Relaxed structures: Fm-3m MgS(100) on I41/a SrWO4(112)

4 cells of MgS(100) on 1 of SrWO4(112), with [01-1] along [11-1]; the film is strained by +4.4% and −3.8% in the plane and −0.1% along its normal. The learned potential PET-MAD placed the film on the substrate, for up to three pairs of terminations. DFT then relaxed up to 6 Å on each side of the interface, with the rest of the substrate held and the rest of the film rigid, and the same atoms of each slab alone.

The interface (28 Mg, 48 O, 28 S, 12 Sr and 12 W atoms), relaxed in r2SCAN+rVV10:
128
Lattice="7.0481 0 0 0 7.6455 0 0 0 50.4" pbc="T T F"
O 0.412 5.952 6.914
O 4.269 6.237 7.789
O 2.086 0.454 8.001
O 4.717 1.527 8.226
W 3.707 0.066 8.586
W 0.207 5.671 8.594
Sr 0.127 1.768 8.709
Sr 3.834 3.918 8.667
O 6.275 4.153 8.739
O 1.817 5.256 9.288
O 6.576 7.141 9.415
O 2.302 2.357 10.065
O 3.682 7.384 10.362
O 6.411 2.35 11.006
O 4.212 4.211 11.132
O 6.829 5.242 11.58
W 2.287 1.934 11.801
W 5.805 3.809 11.833
Sr 2.279 5.761 11.79
Sr 5.789 7.618 11.813
O 1.265 0.487 12.023
O 3.897 1.601 12.498
O 1.638 3.361 12.656
O 4.396 6.084 13.284
O 5.758 3.473 13.58
O 1.468 6.196 14.207
O 6.26 0.35 14.356
O 1.848 1.449 14.796
W 0.828 0 15.038
Sr 4.352 1.911 15.038
Sr 0.828 3.823 15.038
W 4.352 5.734 15.038
O 3.332 4.285 15.28
O 5.968 5.384 15.719
O 3.711 7.183 15.868
O 6.47 2.261 16.496
O 0.783 7.295 16.791
O 3.542 2.373 17.419
O 1.285 4.173 17.568
O 3.922 5.272 18.007
Sr 2.901 0 18.249
W 6.425 1.911 18.249
W 2.901 3.823 18.249
Sr 6.425 5.734 18.249
O 5.405 0.462 18.491
O 0.994 1.561 18.931
O 5.785 3.361 19.079
O 1.495 6.084 19.707
O 2.857 3.473 20.003
O 5.662 6.209 20.637
O 3.391 0.362 20.803
O 5.996 1.468 21.246
Sr 1.463 1.942 21.45
Sr 4.936 3.827 21.401
W 5.005 0 21.482
W 1.447 5.783 21.471
O 0.448 4.318 21.772
O 3.07 5.44 22.107
O 0.842 7.262 22.276
O 3.478 2.332 22.98
O 4.978 7.285 23.224
O 5.451 4.401 23.725
O 0.76 2.422 23.83
O 1.087 5.413 24.301
W 0.011 3.971 24.385
Sr 0.21 0.17 24.692
W 3.617 1.974 24.723
Sr 3.539 5.734 24.686
O 5.315 1.675 25.008
O 2.701 0.471 25.139
O 3.061 3.43 25.651
O 6.715 3.821 26.072
Mg 2.769 3.709 27.726
S 4.564 5.811 27.68
S 1.071 5.832 27.818
S 1.004 1.789 27.892
S 4.552 1.853 28.007
Mg 6.312 3.786 27.975
Mg 2.79 0.019 28.055
Mg 6.289 7.631 28.191
S 2.778 3.829 30.448
Mg 1.035 1.899 30.471
Mg 4.525 1.92 30.518
S 6.311 3.838 30.498
Mg 1.049 5.722 30.46
Mg 4.524 5.705 30.494
S 2.796 7.616 30.574
S 6.304 7.605 30.606
S 1.023 1.898 33.113
S 4.547 1.898 33.113
Mg 2.785 3.809 33.113
Mg 6.309 3.809 33.113
S 1.023 5.721 33.113
S 4.547 5.721 33.113
Mg 2.785 7.632 33.113
Mg 6.309 7.632 33.113
Mg 1.023 1.898 35.702
Mg 4.547 1.898 35.702
S 2.785 3.809 35.702
S 6.309 3.809 35.702
Mg 1.023 5.721 35.702
Mg 4.547 5.721 35.702
S 2.785 7.632 35.702
S 6.309 7.632 35.702
S 1.023 1.898 38.29
S 4.547 1.898 38.29
Mg 2.785 3.809 38.29
Mg 6.309 3.809 38.29
S 1.023 5.721 38.29
S 4.547 5.721 38.29
Mg 2.785 7.632 38.29
Mg 6.309 7.632 38.29
S 2.784 3.806 40.847
S 6.308 3.806 40.847
S 2.784 7.629 40.847
S 6.308 7.629 40.847
Mg 1.022 1.898 40.926
Mg 4.546 1.898 40.926
Mg 1.022 5.721 40.926
Mg 4.546 5.721 40.926
Mg 2.781 3.81 43.347
Mg 6.305 3.81 43.347
Mg 2.781 7.632 43.347
Mg 6.305 7.632 43.347
S 1.021 1.894 43.529
S 4.545 1.894 43.529
S 1.021 5.717 43.529
S 4.545 5.717 43.529

The strained slab of Fm-3m MgS(100) alone (28 Mg and 28 S atoms), relaxed in r2SCAN+rVV10:
56
Lattice="7.0481 0 0 0 7.6455 0 0 0 28.8" pbc="T T F"
S 1.002 1.929 6.558
S 4.526 1.929 6.558
S 1.002 5.752 6.558
S 4.526 5.751 6.558
Mg 2.763 0.018 6.745
Mg 6.287 0.018 6.745
Mg 2.763 3.841 6.745
Mg 6.287 3.84 6.745
S 2.764 0.018 9.242
S 6.288 0.018 9.242
Mg 1.002 1.929 9.178
Mg 4.526 1.929 9.178
S 2.764 3.841 9.242
S 6.288 3.841 9.242
Mg 1.002 5.752 9.178
Mg 4.526 5.752 9.178
Mg 2.765 0.019 11.813
Mg 6.289 0.019 11.813
S 1.003 1.93 11.813
S 4.527 1.93 11.813
Mg 2.765 3.842 11.813
Mg 6.289 3.842 11.813
S 1.003 5.753 11.813
S 4.527 5.753 11.813
S 2.765 0.019 14.401
S 6.289 0.019 14.401
Mg 1.003 1.93 14.401
Mg 4.527 1.93 14.401
S 2.765 3.842 14.401
S 6.289 3.842 14.401
Mg 1.003 5.753 14.401
Mg 4.527 5.753 14.401
Mg 2.765 0.019 16.989
Mg 6.289 0.019 16.989
S 1.003 1.93 16.989
S 4.527 1.93 16.989
Mg 2.765 3.842 16.989
Mg 6.289 3.842 16.989
S 1.003 5.753 16.989
S 4.527 5.753 16.989
S 2.764 0.016 19.546
S 6.288 0.016 19.546
S 2.764 3.838 19.546
S 6.288 3.838 19.546
Mg 1.002 1.93 19.625
Mg 4.526 1.93 19.625
Mg 1.002 5.753 19.625
Mg 4.526 5.753 19.625
Mg 2.761 0.019 22.046
Mg 6.285 0.019 22.046
Mg 2.761 3.842 22.046
Mg 6.285 3.842 22.046
S 1.001 1.926 22.229
S 4.525 1.926 22.229
S 1.001 5.749 22.229
S 4.525 5.749 22.229
